Relaxed structures: Fd-3m ZnRh2O4(110) on Pn-3m Cu2O(110)

1 cell of ZnRh2O4(110) on 2 of Cu2O(110), with [1-10] along [1-10]; the film is strained by −0.3% and −0.3% in the plane and +0.5% along its normal. The learned potential PET-MAD placed the film on the substrate, for up to three pairs of terminations. DFT then relaxed up to 6 Å on each side of the interface, with the rest of the substrate held and the rest of the film rigid, and the same atoms of each slab alone.

The interface (64 Cu, 96 O, 32 Rh and 16 Zn atoms), relaxed in r2SCAN+rVV10:
208
Lattice="0 5.996 0 -8.4796 0 0 0 0 61.44" pbc="T T F"
Cu -6.662 3.002 6.864
Cu -2.422 3.002 6.864
O -6.235 0.005 7.547
O -1.995 0.005 7.547
O -8.43 3.002 7.517
O -4.191 3.002 7.517
Cu -5.117 1.411 7.676
Cu -0.877 1.411 7.676
Cu -5.115 4.595 7.68
Cu -0.875 4.595 7.68
Cu -7.337 0.005 8.994
Cu -3.097 0.005 8.994
Cu -7.556 2.997 9.18
Cu -3.316 2.997 9.18
O -8.429 0.005 10.493
O -4.189 0.005 10.493
Cu -5.24 1.518 10.537
Cu -1 1.518 10.537
Cu -5.236 4.486 10.531
Cu -0.996 4.486 10.531
O -6.327 3.004 10.56
O -2.087 3.004 10.56
Cu -7.42 0 12.016
Cu -3.18 0 12.016
Cu -7.42 2.998 12.016
Cu -3.18 2.998 12.016
O -6.36 0 13.514
O -2.12 0 13.514
Cu -5.3 1.499 13.514
Cu -1.06 1.499 13.514
O -4.24 2.998 13.514
O 0 2.998 13.514
Cu -5.3 4.497 13.514
Cu -1.06 4.497 13.514
Cu -7.42 0 15.014
Cu -3.18 0 15.014
Cu -7.42 2.998 15.014
Cu -3.18 2.998 15.014
O -4.24 0 16.512
O 0 0 16.512
Cu -5.3 1.499 16.512
Cu -1.06 1.499 16.512
O -6.36 2.998 16.512
O -2.12 2.998 16.512
Cu -5.3 4.497 16.512
Cu -1.06 4.497 16.512
Cu -7.42 0 18.012
Cu -3.18 0 18.012
Cu -7.42 2.998 18.012
Cu -3.18 2.998 18.012
O -6.36 0 19.511
O -2.12 0 19.511
Cu -5.3 1.499 19.511
Cu -1.06 1.499 19.511
O -4.24 2.998 19.511
O 0 2.998 19.511
Cu -5.3 4.497 19.511
Cu -1.06 4.497 19.511
Cu -7.42 0 21.009
Cu -3.18 0 21.009
Cu -7.42 2.998 21.009
Cu -3.18 2.998 21.009
O -4.24 0 22.509
O 0 0 22.509
Cu -5.3 1.499 22.509
Cu -1.06 1.499 22.509
O -6.36 2.998 22.509
O -2.12 2.998 22.509
Cu -5.3 4.497 22.509
Cu -1.06 4.497 22.509
Cu -7.42 0 24.008
Cu -3.18 0 24.008
Cu -7.42 2.998 24.008
Cu -3.18 2.998 24.008
O -4.386 3.034 25.367
Cu -5.368 4.559 25.441
O -6.427 0.035 25.538
Cu -5.376 1.514 25.451
Cu -0.984 1.494 25.522
Cu -0.983 4.458 25.511
O -2.049 5.975 25.451
O -8.354 2.974 25.6
Cu -3.278 0.012 26.837
Cu -3.235 2.953 26.762
Cu -7.407 5.982 27.075
Cu -7.401 2.995 27.225
O -2.089 2.887 28.133
Cu -1.049 4.434 28.176
O -4.464 0.048 28.27
Cu -1.017 1.389 28.356
Cu -5.319 1.663 28.576
Cu -5.404 4.481 28.588
O -8.411 5.899 28.57
O -6.475 3.048 28.826
Cu -3.1 5.717 29.464
Rh -3.309 3.078 29.761
Cu -7.994 5.102 30.219
O -1.64 2.367 30.572
O -1.686 5.408 30.558
O -3.765 3.66 31.783
O -8.107 4.048 31.82
O -8.146 0.762 31.862
O -3.728 0.926 31.928
Rh -1.709 0.887 31.858
Rh -1.694 3.874 31.859
Zn -7.267 2.379 32.158
Zn -4.612 5.308 32.203
Rh -3.823 2.343 33.324
O -1.775 2.387 33.263
Rh -8.066 5.394 33.341
O -1.629 5.378 33.263
O -5.864 2.377 33.486
O -6.03 5.373 33.496
O -7.989 0.763 34.872
Rh -5.945 0.882 34.881
O -3.904 1 34.879
Zn -0.658 2.383 34.885
O -3.902 3.761 34.858
Rh -5.945 3.876 34.878
O -7.987 3.996 34.869
Zn -2.753 5.375 34.882
O -5.866 2.383 36.26
O -6.023 5.379 36.26
Rh -3.825 2.378 36.379
Rh -8.063 5.379 36.378
O -1.784 2.378 36.497
O -1.624 5.381 36.495
O -8.146 0.756 37.889
Rh -1.704 0.882 37.889
O -3.741 1.005 37.89
Zn -7.001 2.377 37.889
O -3.748 3.76 37.889
Rh -1.704 3.881 37.888
O -8.14 3.998 37.888
Zn -4.889 5.382 37.888
O -1.783 2.381 39.281
O -1.626 5.381 39.281
Rh -3.823 2.381 39.399
Rh -8.065 5.376 39.4
O -5.864 2.384 39.516
O -6.024 5.376 39.518
O -7.988 0.762 40.91
Rh -5.944 0.883 40.908
O -3.9 1 40.909
Zn -0.649 2.384 40.909
O -3.906 3.754 40.91
Rh -5.944 3.88 40.91
O -7.98 4.003 40.911
Zn -2.761 5.375 40.91
O -5.866 2.383 42.302
O -6.023 5.379 42.301
Rh -3.825 2.378 42.421
Rh -8.063 5.379 42.42
O -1.784 2.378 42.539
O -1.624 5.381 42.537
O -8.146 0.756 43.931
Rh -1.704 0.882 43.931
O -3.741 1.005 43.932
Zn -7.001 2.377 43.931
O -3.748 3.76 43.931
Rh -1.704 3.881 43.929
O -8.14 3.998 43.93
Zn -4.889 5.382 43.93
O -1.783 2.381 45.323
O -1.626 5.381 45.323
Rh -3.823 2.381 45.441
Rh -8.065 5.376 45.442
O -5.864 2.384 45.558
O -6.024 5.376 45.56
O -7.988 0.762 46.952
Rh -5.944 0.883 46.95
O -3.9 1 46.951
Zn -0.649 2.384 46.951
O -3.906 3.754 46.952
Rh -5.944 3.88 46.953
O -7.98 4.003 46.953
Zn -2.761 5.375 46.952
O -5.866 2.383 48.344
O -6.023 5.379 48.344
Rh -3.825 2.378 48.463
Rh -8.063 5.379 48.462
O -1.784 2.378 48.581
O -1.624 5.381 48.579
O -8.133 0.755 49.991
Rh -1.706 0.879 49.955
O -3.745 0.983 49.962
Zn -6.963 2.38 49.972
O -3.744 3.775 49.959
Rh -1.704 3.883 49.953
O -8.133 4.007 49.989
Zn -4.936 5.376 49.98
O -1.799 2.383 51.342
O -1.63 5.379 51.341
Rh -3.849 2.381 51.491
Rh -8.061 5.378 51.509
O -5.874 2.381 51.61
O -6.025 5.38 51.628
Zn -3.19 5.381 52.489
Zn -0.437 2.382 52.659
O -3.961 1.011 52.925
O -3.96 3.755 52.922
O -8.04 0.742 53.04
O -8.04 4.024 53.043
Rh -5.939 0.912 53.072
Rh -5.939 3.85 53.073
O -6.081 2.381 54.274
O -6.091 5.381 54.379
Rh -8.006 5.377 54.583

The strained slab of Fd-3m ZnRh2O4(110) alone (64 O, 32 Rh and 16 Zn atoms), relaxed in r2SCAN+rVV10:
112
Lattice="0 5.996 0 -8.4796 0 0 0 0 38.4" pbc="T T F"
Rh -3.683 2.365 6.951
O -1.795 2.387 7.249
O -1.914 5.385 7.376
Rh -1.688 0.871 8.554
O -3.783 1.035 8.599
O -3.78 3.737 8.601
Rh -1.692 3.902 8.553
O -8.199 0.774 8.703
O -8.201 3.997 8.702
Zn -4.616 5.383 8.986
Zn -7.388 2.387 9.139
O -1.775 2.386 10.009
O -1.642 5.385 9.998
Rh -3.808 2.386 10.115
Rh -8.082 5.384 10.107
O -5.854 2.385 10.285
O -6.033 5.384 10.275
O -3.886 1.004 11.641
Zn -0.675 2.385 11.641
O -3.886 3.763 11.643
O -7.977 3.993 11.648
Zn -2.726 5.382 11.648
O -7.978 0.778 11.65
Rh -5.937 0.887 11.664
Rh -5.936 3.884 11.664
O -5.857 2.387 13.039
O -6.014 5.383 13.038
Rh -3.816 2.382 13.158
Rh -8.054 5.383 13.156
O -1.776 2.382 13.275
O -1.615 5.385 13.273
O -8.137 0.76 14.667
Rh -1.695 0.885 14.668
O -3.732 1.008 14.668
Zn -6.992 2.381 14.667
O -3.74 3.763 14.667
Rh -1.696 3.884 14.666
O -8.131 4.002 14.666
Zn -4.88 5.386 14.667
O -1.774 2.385 16.059
O -1.618 5.385 16.06
Rh -3.814 2.385 16.177
Rh -8.056 5.38 16.179
O -5.855 2.387 16.294
O -6.015 5.38 16.297
O -7.979 0.765 17.688
Rh -5.936 0.886 17.687
O -3.891 1.004 17.687
Zn -0.64 2.388 17.688
O -3.898 3.758 17.688
Rh -5.935 3.883 17.689
O -7.972 4.006 17.689
Zn -2.753 5.379 17.688
O -5.857 2.387 19.081
O -6.014 5.383 19.08
Rh -3.816 2.382 19.2
Rh -8.054 5.383 19.198
O -1.776 2.382 19.317
O -1.615 5.385 19.316
O -8.137 0.76 20.709
Rh -1.695 0.885 20.71
O -3.732 1.008 20.71
Zn -6.992 2.381 20.709
O -3.74 3.763 20.709
Rh -1.696 3.884 20.708
O -8.131 4.002 20.708
Zn -4.88 5.386 20.709
O -1.774 2.385 22.101
O -1.618 5.385 22.102
Rh -3.814 2.385 22.22
Rh -8.056 5.38 22.221
O -5.855 2.387 22.337
O -6.015 5.38 22.339
O -7.979 0.765 23.73
Rh -5.936 0.886 23.729
O -3.891 1.004 23.729
Zn -0.64 2.388 23.73
O -3.898 3.758 23.73
Rh -5.935 3.883 23.731
O -7.972 4.006 23.732
Zn -2.753 5.379 23.73
O -5.857 2.387 25.123
O -6.014 5.383 25.122
Rh -3.816 2.382 25.242
Rh -8.054 5.383 25.241
O -1.776 2.382 25.36
O -1.615 5.385 25.358
Rh -1.697 0.883 26.734
O -3.737 0.987 26.741
O -3.735 3.779 26.737
Rh -1.696 3.887 26.732
O -8.124 0.759 26.769
Zn -6.955 2.383 26.75
O -8.124 4.01 26.768
Zn -4.927 5.38 26.759
O -1.79 2.387 28.12
O -1.621 5.383 28.119
Rh -3.84 2.385 28.269
Rh -8.052 5.382 28.287
O -5.865 2.385 28.388
O -6.016 5.383 28.406
Zn -3.181 5.385 29.268
Zn -0.428 2.385 29.437
O -3.952 1.015 29.703
O -3.951 3.758 29.701
O -8.031 0.745 29.818
O -8.031 4.027 29.822
Rh -5.93 0.915 29.85
Rh -5.93 3.853 29.851
O -6.072 2.385 31.053
O -6.082 5.385 31.157
Rh -7.997 5.381 31.361

The interface (64 Cu, 96 O, 32 Rh and 16 Zn atoms), relaxed in r2SCAN+rVV10:
208
Lattice="0 5.996 0 -8.4796 0 0 0 0 60.48" pbc="T T F"
Cu -6.662 3.002 6.543
Cu -2.422 3.002 6.543
O -6.235 0.005 7.225
O -1.995 0.005 7.225
O -8.43 3.002 7.196
O -4.191 3.002 7.196
Cu -5.117 1.411 7.354
Cu -0.877 1.411 7.354
Cu -5.115 4.595 7.358
Cu -0.875 4.595 7.358
Cu -7.337 0.005 8.672
Cu -3.097 0.005 8.672
Cu -7.556 2.997 8.859
Cu -3.316 2.997 8.859
O -8.429 0.005 10.172
O -4.189 0.005 10.172
Cu -5.24 1.518 10.215
Cu -1 1.518 10.215
O -6.327 3.004 10.239
O -2.087 3.004 10.239
Cu -5.236 4.486 10.21
Cu -0.996 4.486 10.21
Cu -7.42 0 11.694
Cu -3.18 0 11.694
Cu -7.42 2.998 11.694
Cu -3.18 2.998 11.694
O -6.36 0 13.193
O -2.12 0 13.193
Cu -5.3 1.499 13.193
Cu -1.06 1.499 13.193
O -4.24 2.998 13.193
O 0 2.998 13.193
Cu -5.3 4.497 13.193
Cu -1.06 4.497 13.193
Cu -7.42 0 14.692
Cu -3.18 0 14.692
Cu -7.42 2.998 14.692
Cu -3.18 2.998 14.692
O -4.24 0 16.191
O 0 0 16.191
Cu -5.3 1.499 16.191
Cu -1.06 1.499 16.191
O -6.36 2.998 16.191
O -2.12 2.998 16.191
Cu -5.3 4.497 16.191
Cu -1.06 4.497 16.191
Cu -7.42 0 17.69
Cu -3.18 0 17.69
Cu -7.42 2.998 17.69
Cu -3.18 2.998 17.69
O -6.36 0 19.189
O -2.12 0 19.189
Cu -5.3 1.499 19.189
Cu -1.06 1.499 19.189
O -4.24 2.998 19.189
O 0 2.998 19.189
Cu -5.3 4.497 19.189
Cu -1.06 4.497 19.189
Cu -7.42 0 20.688
Cu -3.18 0 20.688
Cu -7.42 2.998 20.688
Cu -3.18 2.998 20.688
O -4.24 0 22.187
O 0 0 22.187
Cu -5.3 1.499 22.187
Cu -1.06 1.499 22.187
O -6.36 2.998 22.187
O -2.12 2.998 22.187
Cu -5.3 4.497 22.187
Cu -1.06 4.497 22.187
Cu -7.42 0 23.686
Cu -3.18 0 23.686
Cu -7.42 2.998 23.686
Cu -3.18 2.998 23.686
O -4.296 3.084 25.134
O -6.398 0.089 25.189
Cu -1.043 1.423 25.172
Cu -5.341 1.582 25.189
O -8.467 2.93 25.178
Cu -1.061 4.428 25.224
Cu -5.336 4.59 25.172
O -2.126 5.93 25.188
Cu -3.318 0.101 26.587
Cu -3.158 2.93 26.555
Cu -7.407 0.046 26.727
Cu -7.447 3.043 26.719
O -1.964 2.785 27.908
O -4.451 0.243 28.012
Cu -0.946 1.302 28.029
Cu -0.836 4.296 28.022
Cu -5.557 4.739 28.053
Cu -5.407 1.837 28.192
O -6.554 3.242 28.266
O -8.352 5.872 28.292
Cu -3.392 5.255 29.203
Cu -7.358 0.234 29.8
Rh -2.422 3.15 29.838
O -4.301 2.315 29.888
O -0.52 3.79 30.148
Rh -4.409 0.756 31.184
Zn -7.758 2.577 31.168
Rh -4.491 3.87 31.24
O -6.514 0.83 31.296
O -2.385 0.816 31.32
O -6.437 3.984 31.277
Zn -1.194 5.297 31.264
O -2.55 3.744 31.669
O -4.413 2.235 32.618
O -4.561 5.335 32.602
Rh -6.583 5.336 32.715
Rh -2.37 2.21 32.809
O -0.339 2.252 32.891
O -0.111 5.276 32.904
O -6.655 3.911 34.224
O -6.671 0.66 34.295
O -2.265 0.818 34.304
Rh -0.224 0.757 34.277
Zn -5.548 2.272 34.253
O -2.277 3.621 34.298
Rh -0.227 3.758 34.261
Zn -3.414 5.232 34.262
O -0.308 2.253 35.656
O -0.151 5.248 35.655
Rh -2.349 2.248 35.775
Rh -6.591 5.248 35.774
O -4.39 2.248 35.893
O -4.55 5.251 35.891
O -6.507 0.626 37.284
Rh -4.47 0.751 37.285
O -2.433 0.874 37.286
Zn -7.652 2.247 37.285
O -2.426 3.629 37.284
Rh -4.47 3.75 37.283
O -6.514 3.868 37.283
Zn -1.285 5.251 37.284
O -4.391 2.25 38.676
O -4.548 5.25 38.677
Rh -2.351 2.251 38.795
Rh -6.589 5.246 38.796
O -0.31 2.253 38.912
O -0.15 5.245 38.914
O -6.665 0.631 40.305
Rh -0.23 0.752 40.304
O -2.274 0.87 40.304
Zn -5.525 2.253 40.305
O -2.268 3.624 40.305
Rh -0.23 3.749 40.306
O -6.673 3.872 40.307
Zn -3.413 5.244 40.306
O -0.308 2.253 41.698
O -0.151 5.248 41.697
Rh -2.349 2.248 41.817
Rh -6.591 5.248 41.816
O -4.39 2.248 41.935
O -4.55 5.251 41.933
O -6.507 0.626 43.326
Rh -4.47 0.751 43.327
O -2.433 0.874 43.328
Zn -7.652 2.247 43.327
O -2.426 3.629 43.326
Rh -4.47 3.75 43.325
O -6.514 3.868 43.325
Zn -1.285 5.251 43.326
O -4.391 2.25 44.718
O -4.548 5.25 44.719
Rh -2.351 2.251 44.837
Rh -6.589 5.246 44.838
O -0.31 2.253 44.954
O -0.15 5.245 44.956
O -6.665 0.631 46.347
Rh -0.23 0.752 46.346
O -2.274 0.87 46.346
Zn -5.525 2.253 46.347
O -2.268 3.624 46.347
Rh -0.23 3.749 46.348
O -6.673 3.872 46.349
Zn -3.413 5.244 46.348
O -0.308 2.253 47.74
O -0.151 5.248 47.739
Rh -2.349 2.248 47.859
Rh -6.591 5.248 47.858
O -4.39 2.248 47.977
O -4.55 5.251 47.975
O -6.514 0.632 49.375
Rh -4.461 0.743 49.361
O -2.43 0.867 49.361
Zn -7.685 2.25 49.351
O -2.431 3.631 49.358
Rh -4.462 3.758 49.359
O -6.514 3.87 49.375
Zn -1.31 5.246 49.374
O -4.373 2.252 50.74
O -4.554 5.248 50.746
Rh -2.347 2.251 50.911
Rh -6.59 5.249 50.864
O -0.325 2.254 50.979
O -0.12 5.252 50.975
Zn -5.691 2.25 52.074
O -2.205 0.842 52.297
O -2.199 3.66 52.297
O -6.666 0.638 52.4
Rh -0.255 0.777 52.396
Rh -0.249 3.731 52.396
O -6.662 3.865 52.398
Zn -3.308 5.247 52.487
O 0 5.253 53.664
Rh -6.344 5.248 53.794
O -4.512 5.238 53.957

The strained slab of Fd-3m ZnRh2O4(110) alone (64 O, 32 Rh and 16 Zn atoms), relaxed in r2SCAN+rVV10:
112
Lattice="0 5.996 0 -8.4796 0 0 0 0 38.4" pbc="T T F"
O -0.306 2.243 7.062
Rh -2.13 2.243 7.24
O -4.26 2.243 7.334
Rh -4.556 0.753 8.639
O -2.48 0.858 8.634
Zn -7.606 2.243 8.557
O -2.48 3.627 8.635
Rh -4.556 3.732 8.639
O -6.499 0.65 8.725
O -6.5 3.837 8.725
Zn -1.527 5.241 8.945
O -4.386 2.243 10.05
O -4.638 5.241 10.041
Rh -6.646 5.241 10.093
Rh -2.379 2.242 10.155
O -0.353 2.243 10.273
O -0.199 5.241 10.276
O -2.317 0.852 11.647
Zn -5.599 2.243 11.649
O -2.318 3.63 11.648
O -6.714 0.625 11.655
Rh -0.268 0.751 11.657
Rh -0.268 3.735 11.657
O -6.714 3.861 11.653
Zn -3.498 5.239 11.655
O -0.352 2.245 13.04
O -0.196 5.24 13.039
Rh -2.394 2.24 13.159
Rh -6.635 5.241 13.158
O -4.434 2.24 13.277
O -4.595 5.243 13.275
O -6.552 0.618 14.668
Rh -4.514 0.743 14.669
O -2.478 0.867 14.67
Zn -7.697 2.239 14.669
O -2.47 3.621 14.668
Rh -4.514 3.742 14.667
O -6.558 3.86 14.668
Zn -1.33 5.244 14.668
O -4.435 2.243 16.06
O -4.592 5.243 16.061
Rh -2.395 2.243 16.179
Rh -6.633 5.238 16.18
O -0.355 2.245 16.296
O -0.194 5.238 16.298
O -6.71 0.623 17.689
Rh -0.274 0.744 17.688
O -2.318 0.862 17.689
Zn -5.57 2.245 17.689
O -2.312 3.616 17.689
Rh -0.275 3.741 17.69
O -6.718 3.864 17.691
Zn -3.457 5.237 17.69
O -0.352 2.245 19.082
O -0.196 5.24 19.081
Rh -2.394 2.24 19.201
Rh -6.635 5.241 19.2
O -4.434 2.24 19.319
O -4.595 5.243 19.317
O -6.552 0.618 20.71
Rh -4.514 0.743 20.711
O -2.478 0.867 20.712
Zn -7.697 2.239 20.711
O -2.47 3.621 20.71
Rh -4.514 3.742 20.709
O -6.558 3.86 20.71
Zn -1.33 5.244 20.71
O -4.435 2.243 22.102
O -4.592 5.243 22.103
Rh -2.395 2.243 22.221
Rh -6.633 5.238 22.222
O -0.355 2.245 22.338
O -0.194 5.238 22.34
O -6.71 0.623 23.731
Rh -0.274 0.744 23.73
O -2.318 0.862 23.731
Zn -5.57 2.245 23.731
O -2.312 3.616 23.731
Rh -0.275 3.741 23.732
O -6.718 3.864 23.733
Zn -3.457 5.237 23.732
O -0.352 2.245 25.124
O -0.196 5.24 25.123
Rh -2.394 2.24 25.243
Rh -6.635 5.241 25.242
O -4.434 2.24 25.361
O -4.595 5.243 25.359
Rh -4.505 0.735 26.745
O -2.474 0.859 26.746
Zn -7.729 2.242 26.736
O -2.476 3.623 26.743
Rh -4.507 3.75 26.743
O -6.558 0.625 26.76
O -6.558 3.862 26.759
Zn -1.354 5.238 26.758
O -4.418 2.244 28.124
O -4.599 5.24 28.13
Rh -6.634 5.241 28.248
Rh -2.391 2.243 28.295
O -0.369 2.246 28.363
O -0.165 5.244 28.36
Zn -5.735 2.242 29.458
O -2.249 0.835 29.681
O -2.244 3.652 29.681
O -6.71 0.63 29.784
Rh -0.299 0.769 29.78
Rh -0.294 3.723 29.78
O -6.706 3.857 29.782
Zn -3.352 5.239 29.871
O -0.044 5.245 31.048
Rh -6.389 5.24 31.179
O -4.557 5.23 31.341

The interface (64 Cu, 96 O, 32 Rh and 16 Zn atoms), relaxed in r2SCAN+rVV10:
208
Lattice="0 5.996 0 -8.4796 0 0 0 0 61.44" pbc="T T F"
Cu -6.662 3.002 6.975
Cu -2.422 3.002 6.975
O -8.43 3.002 7.628
O -4.191 3.002 7.628
O -6.235 0.005 7.657
O -1.995 0.005 7.657
Cu -5.117 1.411 7.786
Cu -0.877 1.411 7.786
Cu -5.115 4.595 7.79
Cu -0.875 4.595 7.79
Cu -7.337 0.005 9.104
Cu -3.097 0.005 9.104
Cu -7.556 2.997 9.291
Cu -3.316 2.997 9.291
O -8.429 0.005 10.604
O -4.189 0.005 10.604
Cu -5.24 1.518 10.647
Cu -1 1.518 10.647
Cu -5.236 4.486 10.642
Cu -0.996 4.486 10.642
O -6.327 3.004 10.671
O -2.087 3.004 10.671
Cu -7.42 0 12.126
Cu -3.18 0 12.126
Cu -7.42 2.998 12.126
Cu -3.18 2.998 12.126
O -6.36 0 13.625
O -2.12 0 13.625
Cu -5.3 1.499 13.625
Cu -1.06 1.499 13.625
O -4.24 2.998 13.625
O 0 2.998 13.625
Cu -5.3 4.497 13.625
Cu -1.06 4.497 13.625
Cu -7.42 0 15.124
Cu -3.18 0 15.124
Cu -7.42 2.998 15.124
Cu -3.18 2.998 15.124
O -4.24 0 16.623
O 0 0 16.623
Cu -5.3 1.499 16.623
Cu -1.06 1.499 16.623
O -6.36 2.998 16.623
O -2.12 2.998 16.623
Cu -5.3 4.497 16.623
Cu -1.06 4.497 16.623
Cu -7.42 0 18.122
Cu -3.18 0 18.122
Cu -7.42 2.998 18.122
Cu -3.18 2.998 18.122
O -6.36 0 19.621
O -2.12 0 19.621
Cu -5.3 1.499 19.621
Cu -1.06 1.499 19.621
O -4.24 2.998 19.621
O 0 2.998 19.621
Cu -5.3 4.497 19.621
Cu -1.06 4.497 19.621
Cu -7.42 0 21.12
Cu -3.18 0 21.12
Cu -7.42 2.998 21.12
Cu -3.18 2.998 21.12
O -4.24 0 22.619
O 0 0 22.619
Cu -5.3 1.499 22.619
Cu -1.06 1.499 22.619
O -6.36 2.998 22.619
O -2.12 2.998 22.619
Cu -5.3 4.497 22.619
Cu -1.06 4.497 22.619
Cu -7.42 0 24.118
Cu -3.18 0 24.118
Cu -7.42 2.998 24.118
Cu -3.18 2.998 24.118
O -2.117 0.051 25.608
Cu -1.063 1.554 25.627
O -4.253 2.954 25.594
O -0.01 3.056 25.599
Cu -5.308 4.455 25.575
Cu -1.069 4.548 25.578
O -6.366 5.953 25.612
Cu -5.288 1.441 25.656
Cu -7.43 3.038 27.101
Cu -3.187 3.031 27.088
Cu -7.303 5.993 27.204
Cu -3.057 5.963 27.188
Cu -0.901 1.659 28.248
Cu -5.212 4.465 28.293
Cu -5.186 1.373 28.406
O -6.269 2.95 28.491
O -2.104 3.148 28.547
O -8.418 0.081 28.652
Cu -0.98 4.59 28.68
O -4.063 5.843 28.711
Cu -3.334 4.884 30.178
O -4.506 1.983 30.326
Rh -2.469 2.047 30.275
Cu -7.761 0.386 30.365
O -0.484 2.171 30.373
Zn -5.807 3.385 30.405
O -2.568 3.675 31.454
Rh -0.496 3.721 31.599
Rh -4.63 0.576 31.712
O -2.658 0.7 31.705
O -6.713 0.606 31.858
O -6.957 3.658 31.859
Zn -1.507 0.703 33.234
O -4.819 1.985 33.194
Rh -6.856 2.139 33.208
O -0.409 2.367 33.173
Zn -3.626 3.596 33.177
Rh -6.827 5.142 33.239
O -0.386 5.099 33.23
O -4.778 5.2 33.258
O -6.751 0.645 34.607
O -6.93 3.636 34.61
Rh -4.711 0.639 34.718
Rh -0.485 3.679 34.701
O -2.674 0.662 34.848
O -2.524 3.656 34.82
Zn -7.897 0.656 36.222
O -4.644 2.039 36.221
Rh -2.6 2.16 36.22
O -0.556 2.277 36.221
Zn -5.784 3.661 36.221
O -0.562 5.031 36.221
Rh -2.6 5.157 36.222
O -4.636 5.28 36.223
O -2.679 0.66 37.613
O -2.522 3.66 37.614
Rh -4.719 0.66 37.732
Rh -0.481 3.655 37.733
O -6.759 0.663 37.849
O -6.92 3.655 37.851
Zn -1.544 0.663 39.242
O -4.802 2.033 39.242
Rh -6.839 2.159 39.243
O -0.396 2.282 39.244
Zn -3.657 3.654 39.243
O -0.404 5.037 39.242
Rh -6.84 5.158 39.241
O -4.796 5.275 39.242
O -6.762 0.662 40.635
O -6.918 3.658 40.634
Rh -4.72 0.657 40.754
Rh -0.479 3.658 40.753
O -2.68 0.657 40.872
O -2.519 3.661 40.87
Zn -7.897 0.656 42.264
O -4.644 2.039 42.263
Rh -2.6 2.16 42.262
O -0.556 2.277 42.263
Zn -5.784 3.661 42.263
O -0.562 5.031 42.263
Rh -2.6 5.157 42.264
O -4.636 5.28 42.265
O -2.679 0.66 43.655
O -2.522 3.66 43.656
Rh -4.719 0.66 43.774
Rh -0.481 3.655 43.775
O -6.759 0.663 43.891
O -6.92 3.655 43.893
Zn -1.544 0.663 45.284
O -4.802 2.033 45.284
Rh -6.839 2.159 45.285
O -0.396 2.282 45.286
Zn -3.657 3.654 45.285
O -0.404 5.037 45.284
Rh -6.84 5.158 45.283
O -4.796 5.275 45.284
O -6.762 0.662 46.677
O -6.918 3.658 46.676
Rh -4.72 0.657 46.796
Rh -0.479 3.658 46.795
O -2.68 0.657 46.914
O -2.519 3.661 46.912
Zn -7.897 0.656 48.306
O -4.644 2.039 48.305
Rh -2.6 2.16 48.304
O -0.556 2.277 48.305
Zn -5.784 3.661 48.305
O -0.562 5.031 48.305
Rh -2.6 5.157 48.306
O -4.636 5.28 48.307
O -2.672 0.659 49.691
O -2.527 3.661 49.699
Rh -4.715 0.681 49.81
Rh -0.486 3.634 49.808
O -6.742 0.67 49.909
O -6.929 3.639 49.937
Zn -1.579 0.613 51.332
O -4.801 2.09 51.29
Rh -6.844 2.167 51.319
O -0.418 2.219 51.284
Rh -6.827 5.139 51.308
O -4.803 5.345 51.338
Zn -3.647 3.679 51.373
O -0.39 4.953 51.365
O -6.659 0.673 52.725
O -7.001 3.656 52.682
Rh -4.596 0.686 52.836
Rh -0.573 3.568 52.82
O -2.589 0.601 52.984
O -2.562 3.634 52.995
Zn -7.747 5.78 53.879
Rh -2.645 5.11 54.267
O -4.484 5.552 54.342
O -0.622 4.759 54.45
